Relaxed structures: Fm-3m SrCl2(110) on P42/mnm SnO2(110)

2 cells of SrCl2(110) on 3 of SnO2(110), with [001] along [1-10]; the film is strained by −2.4% and −3.5% in the plane and +2.9% along its normal. The learned potential PET-MAD placed the film on the substrate, for up to three pairs of terminations. DFT then relaxed up to 6 Å on each side of the interface, with the rest of the substrate held and the rest of the film rigid, and the same atoms of each slab alone.

The interface (32 Cl, 72 O, 36 Sn and 16 Sr atoms), relaxed in r2SCAN+rVV10:
156
Lattice="0 6.7203 0 -9.6145 0 0 0 0 53.76" pbc="T T F"
O -6.411 0 7.055
O -3.206 0 7.055
O -0.001 0 7.055
O -8.012 2.111 8.228
O -4.807 2.111 8.228
O -1.602 2.111 8.228
O -8.013 4.6 8.226
O -4.808 4.6 8.226
O -1.603 4.6 8.226
Sn -8.012 6.716 8.22
Sn -4.808 6.716 8.22
Sn -1.603 6.716 8.22
Sn -6.411 3.356 8.491
Sn -3.206 3.356 8.491
Sn -0.001 3.356 8.491
O -9.613 6.716 9.668
O -6.408 6.716 9.668
O -3.203 6.716 9.668
O -6.41 3.359 10.484
O -3.205 3.359 10.484
O -0.001 3.359 10.484
Sn -6.41 6.718 11.714
Sn -3.205 6.718 11.714
Sn 0 6.718 11.714
O -8.012 1.313 11.761
O -4.807 1.313 11.761
O -1.602 1.313 11.761
Sn -8.012 3.358 11.804
Sn -4.808 3.358 11.804
Sn -1.603 3.358 11.804
O -8.012 5.403 11.762
O -4.807 5.403 11.762
O -1.603 5.403 11.762
O -6.41 3.36 13.06
O -3.205 3.36 13.06
O 0 3.36 13.06
O -6.41 0 13.808
O -3.205 0 13.808
O 0 0 13.808
Sn -8.012 0 15.114
Sn -4.807 0 15.114
Sn -1.602 0 15.114
O -8.012 2.054 15.114
O -4.807 2.054 15.114
O -1.602 2.054 15.114
Sn -6.41 3.36 15.114
Sn -3.205 3.36 15.114
Sn 0 3.36 15.114
O -8.012 4.666 15.114
O -4.807 4.666 15.114
O -1.602 4.666 15.114
O -6.41 0 16.421
O -3.205 0 16.421
O 0 0 16.421
O -6.41 3.36 17.168
O -3.205 3.36 17.168
O 0 3.36 17.168
Sn -6.41 0 18.475
Sn -3.205 0 18.475
Sn 0 0 18.475
O -8.012 1.306 18.475
O -4.807 1.306 18.475
O -1.602 1.306 18.475
Sn -8.012 3.36 18.475
Sn -4.807 3.36 18.475
Sn -1.602 3.36 18.475
O -8.012 5.414 18.475
O -4.807 5.414 18.475
O -1.602 5.414 18.475
O -6.41 3.36 19.781
O -3.205 3.36 19.781
O 0 3.36 19.781
O -6.41 0 20.529
O -3.205 0 20.529
O 0 0 20.529
Sn -7.996 0.002 21.793
Sn -1.618 0.004 21.792
O -8.016 2.051 21.806
O -4.805 2.054 21.832
O -1.599 2.053 21.804
Sn -6.418 3.361 21.827
Sn -3.194 3.362 21.833
O -8.021 4.673 21.834
O -1.593 4.675 21.837
Sn -4.807 0.005 21.866
Sn 0 3.355 21.867
O -4.806 4.673 21.85
O -0.002 0.045 23.06
O -6.43 0.016 23.168
O -3.182 0.018 23.172
O -6.447 3.325 23.853
O -3.158 3.328 23.864
O 0 3.31 23.935
Sn 0 0.032 25.018
Sn -4.805 3.329 25.112
O -8.069 5.445 25.172
O -4.803 5.429 25.22
O -1.548 5.455 25.224
Sn -6.421 6.69 25.241
Sn -3.198 6.713 25.244
O -8.039 1.278 25.337
O -4.82 1.258 25.27
O -1.566 1.289 25.323
Sn -7.996 3.365 25.296
Sn -1.602 3.372 25.32
O -6.33 3.437 26.442
O -3.277 3.425 26.453
O -9.595 3.461 26.574
Cl -3.027 6.587 27.745
Cl -6.722 6.399 27.765
Sr -4.728 4.19 28.345
Sr -9.398 4.145 28.862
Cl -7.048 2.755 29.269
Cl -2.272 2.992 29.32
Cl -4.674 5.966 31.077
Cl -9.484 6.087 31.051
Sr -7.017 1.05 31.511
Sr -2.324 1.093 31.467
Cl -9.461 2.7 31.611
Cl -4.679 2.671 31.649
Cl -7.074 2.723 33.959
Cl -2.267 2.723 33.959
Sr -9.478 4.43 33.959
Sr -4.67 4.43 33.959
Cl -7.074 6.137 33.959
Cl -2.266 6.137 33.959
Sr -7.074 1.07 36.492
Sr -2.267 1.07 36.492
Cl -9.477 2.776 36.491
Cl -4.67 2.776 36.491
Cl -9.477 6.083 36.491
Cl -4.67 6.083 36.491
Cl -7.074 2.723 39.024
Cl -2.267 2.723 39.024
Sr -9.478 4.43 39.024
Sr -4.67 4.43 39.024
Cl -7.074 6.137 39.024
Cl -2.266 6.137 39.024
Sr -7.074 1.07 41.557
Sr -2.267 1.07 41.557
Cl -9.477 2.776 41.556
Cl -4.67 2.776 41.556
Cl -9.477 6.083 41.556
Cl -4.67 6.083 41.556
Cl -7.075 2.744 44.045
Cl -2.268 2.744 44.045
Cl -7.075 6.118 44.047
Cl -2.268 6.118 44.047
Sr -9.479 4.432 44.193
Sr -4.672 4.432 44.193
Sr -7.077 1.071 46.38
Sr -2.269 1.071 46.38
Cl -9.479 2.743 46.691
Cl -4.671 2.743 46.691
Cl -9.479 6.119 46.696
Cl -4.672 6.119 46.696

The strained slab of Fm-3m SrCl2(110) alone (32 Cl and 16 Sr atoms), relaxed in r2SCAN+rVV10:
48
Lattice="0 6.7203 0 -9.6145 0 0 0 0 32" pbc="T T F"
Cl -7.065 2.745 7.062
Cl -2.251 2.745 7.063
Cl -7.062 6.09 7.064
Cl -2.259 6.09 7.067
Sr -9.466 4.42 7.38
Sr -4.662 4.421 7.375
Sr -7.064 1.06 9.563
Sr -2.256 1.065 9.563
Cl -9.463 2.749 9.713
Cl -4.659 2.751 9.711
Cl -9.467 6.096 9.711
Cl -4.658 6.097 9.711
Cl -7.062 2.713 12.202
Cl -2.255 2.713 12.202
Sr -9.466 4.42 12.202
Sr -4.659 4.42 12.202
Cl -7.062 6.127 12.202
Cl -2.255 6.127 12.202
Sr -7.063 1.06 14.734
Sr -2.255 1.06 14.734
Cl -9.466 2.767 14.734
Cl -4.659 2.767 14.734
Cl -9.466 6.073 14.734
Cl -4.659 6.073 14.734
Cl -7.062 2.713 17.267
Cl -2.255 2.713 17.267
Sr -9.466 4.42 17.267
Sr -4.659 4.42 17.267
Cl -7.062 6.127 17.267
Cl -2.255 6.127 17.267
Sr -7.063 1.06 19.799
Sr -2.255 1.06 19.799
Cl -9.466 2.767 19.799
Cl -4.659 2.767 19.799
Cl -9.466 6.073 19.799
Cl -4.659 6.073 19.799
Cl -7.064 2.735 22.288
Cl -2.257 2.735 22.288
Cl -7.064 6.108 22.289
Cl -2.257 6.108 22.289
Sr -9.468 4.422 22.436
Sr -4.661 4.422 22.436
Sr -7.065 1.061 24.622
Sr -2.258 1.061 24.622
Cl -9.467 2.733 24.934
Cl -4.66 2.733 24.934
Cl -9.467 6.109 24.938
Cl -4.66 6.109 24.938
